Relaxed crystal structures

Sr3Sc4O9 (R3), relaxed in HSE06:
{"group": "R3", "cell": {"a": 5.663, "c": 23.606}, "sites": [["Sr", "3a", 0, 0, 0], ["Sr", "3a", 0, 0, 0.1694], ["Sr", "3a", 0, 0, 0.5765], ["Sc", "3a", 0, 0, 0.3035], ["Sc", "3a", 0, 0, 0.428], ["Sc", "3a", 0, 0, 0.7418], ["Sc", "3a", 0, 0, 0.8673], ["O", "9b", 0.0138, 0.5755, 0.0302], ["O", "9b", 0.1056, 0.3349, 0.9186], ["O", "9b", 0.1146, 0.7725, 0.4767]]}

Ca3Ga4O9 (Cmm2), relaxed in HSE06:
{"group": "Cmm2", "cell": {"a": 14.374, "b": 16.837, "c": 5.324}, "sites": [["Ca", "2a", 0, 0, 0], ["Ca", "4d", 0.2401, 0, 0.0454], ["Ca", "4e", 0, 0.4027, 0.0929], ["Ca", "8f", 0.1293, 0.2092, 0.0366], ["Ga", "4d", 0.3879, 0, 0.6077], ["Ga", "4e", 0, 0.262, 0.5309], ["Ga", "8f", 0.1089, 0.0939, 0.5142], ["Ga", "8f", 0.2007, 0.3341, 0.5627], ["O", "2b", 0, 0.5, 0.7757], ["O", "4c", 0.25, 0.25, 0.7598], ["O", "4d", 0.1025, 0, 0.3432], ["O", "4d", 0.3919, 0, 0.2694], ["O", "4e", 0, 0.1538, 0.4073], ["O", "4e", 0, 0.2713, 0.8671], ["O", "8f", 0.1007, 0.3039, 0.3647], ["O", "8f", 0.1133, 0.0897, 0.8489], ["O", "8f", 0.1702, 0.4153, 0.7708], ["O", "8f", 0.2061, 0.1402, 0.3422]]}

Ba4Pt3O9 (P1), relaxed in HSE06:
{"group": "P1", "cell": {"a": 8.571, "b": 10.056, "c": 10.105, "alpha": 119.42, "beta": 90.04, "gamma": 90.03}, "sites": [["Ba", "1a", 0, 0, 0], ["Ba", "1a", 0.0004, 0.3587, 0.7028], ["Ba", "1a", 0.0066, 0.7052, 0.3447], ["Ba", "1a", 0.2495, 0.6867, 0.677], ["Ba", "1a", 0.2518, 0.0137, 0.3412], ["Ba", "1a", 0.2555, 0.3405, 0.0127], ["Ba", "1a", 0.4998, 0.0075, 0.0267], ["Ba", "1a", 0.5028, 0.6782, 0.3378], ["Ba", "1a", 0.5039, 0.3813, 0.6793], ["Ba", "1a", 0.7518, 0.0363, 0.3641], ["Ba", "1a", 0.7524, 0.6885, 0.6643], ["Ba", "1a", 0.7543, 0.3225, 0.0156], ["Pt", "1a", 0.0907, 0.6782, 0.0014], ["Pt", "1a", 0.1719, 0.0158, 0.6688], ["Pt", "1a", 0.3322, 0.3372, 0.3346], ["Pt", "1a", 0.413, 0.679, 0.0024], ["Pt", "1a", 0.5103, 0.0911, 0.7486], ["Pt", "1a", 0.6555, 0.3393, 0.3377], ["Pt", "1a", 0.7515, 0.6806, 0.0819], ["Pt", "1a", 0.8485, 0.017, 0.6707], ["Pt", "1a", 0.9938, 0.4166, 0.4109], ["O", "1a", 0.0093, 0.8682, 0.6659], ["O", "1a", 0.0093, 0.0333, 0.5301], ["O", "1a", 0.0117, 0.168, 0.8346], ["O", "1a", 0.1753, 0.4769, 0.3226], ["O", "1a", 0.1791, 0.3455, 0.4878], ["O", "1a", 0.22, 0.1633, 0.1704], ["O", "1a", 0.2507, 0.8256, 0.006], ["O", "1a", 0.2524, 0.5308, 0.8584], ["O", "1a", 0.2533, 0.673, 0.1536], ["O", "1a", 0.2838, 0.852, 0.4957], ["O", "1a", 0.3266, 0.0063, 0.8108], ["O", "1a", 0.327, 0.1694, 0.6781], ["O", "1a", 0.4938, 0.1991, 0.3547], ["O", "1a", 0.4941, 0.5018, 0.4842], ["O", "1a", 0.4956, 0.3351, 0.1874], ["O", "1a", 0.526, 0.6888, 0.8344], ["O", "1a", 0.564, 0.8265, 0.1587], ["O", "1a", 0.5694, 0.5311, 0.0054], ["O", "1a", 0.6951, 0.008, 0.8155], ["O", "1a", 0.696, 0.1761, 0.6851], ["O", "1a", 0.7315, 0.8532, 0.4985], ["O", "1a", 0.7725, 0.1624, 0.1757], ["O", "1a", 0.8065, 0.356, 0.4981], ["O", "1a", 0.8102, 0.4843, 0.3301], ["O", "1a", 0.9344, 0.5322, 0.0084], ["O", "1a", 0.9386, 0.8294, 0.1526], ["O", "1a", 0.9771, 0.6792, 0.8303]]}

Ba3Ga4O9 (P-1), relaxed in HSE06:
{"group": "P-1", "cell": {"a": 7.041, "b": 8.303, "c": 9.982, "alpha": 85.01, "beta": 73.55, "gamma": 73.98}, "sites": [["Ba", "2i", 0.052, 0.0563, 0.1895], ["Ba", "2i", 0.1779, 0.5644, 0.1617], ["Ba", "2i", 0.2987, 0.2156, 0.4636], ["Ga", "2i", 0.2597, 0.7313, 0.435], ["Ga", "2i", 0.3339, 0.5569, 0.7311], ["Ga", "2i", 0.4063, 0.1797, 0.8034], ["Ga", "2i", 0.4362, 0.8159, 0.9137], ["O", "2i", 0.0346, 0.8001, 0.3689], ["O", "2i", 0.198, 0.7172, 0.6265], ["O", "2i", 0.2208, 0.3782, 0.7782], ["O", "2i", 0.2647, 0.0257, 0.8879], ["O", "2i", 0.2881, 0.6681, 0.895], ["O", "2i", 0.3039, 0.236, 0.1973], ["O", "2i", 0.39, 0.5154, 0.361], ["O", "2i", 0.4109, 0.7966, 0.1038], ["O", "2i", 0.4311, 0.8777, 0.3795]]}

Ca3Ga4O9 (P-1), relaxed in HSE06:
{"group": "P-1", "cell": {"a": 6.488, "b": 7.859, "c": 9.523, "alpha": 84.66, "beta": 71.31, "gamma": 74.86}, "sites": [["Ca", "2i", 0.0618, 0.0411, 0.196], ["Ca", "2i", 0.2016, 0.5613, 0.1837], ["Ca", "2i", 0.322, 0.2009, 0.4505], ["Ga", "2i", 0.2478, 0.7514, 0.4519], ["Ga", "2i", 0.3277, 0.551, 0.7431], ["Ga", "2i", 0.371, 0.1705, 0.8009], ["Ga", "2i", 0.4405, 0.8021, 0.9243], ["O", "2i", 0.0065, 0.8258, 0.3866], ["O", "2i", 0.1762, 0.3789, 0.7769], ["O", "2i", 0.219, 0.7521, 0.6509], ["O", "2i", 0.2258, 0.0063, 0.9038], ["O", "2i", 0.2815, 0.2382, 0.2094], ["O", "2i", 0.3255, 0.6106, 0.9258], ["O", "2i", 0.3721, 0.5208, 0.3743], ["O", "2i", 0.4069, 0.8089, 0.1234], ["O", "2i", 0.4549, 0.8938, 0.3913]]}
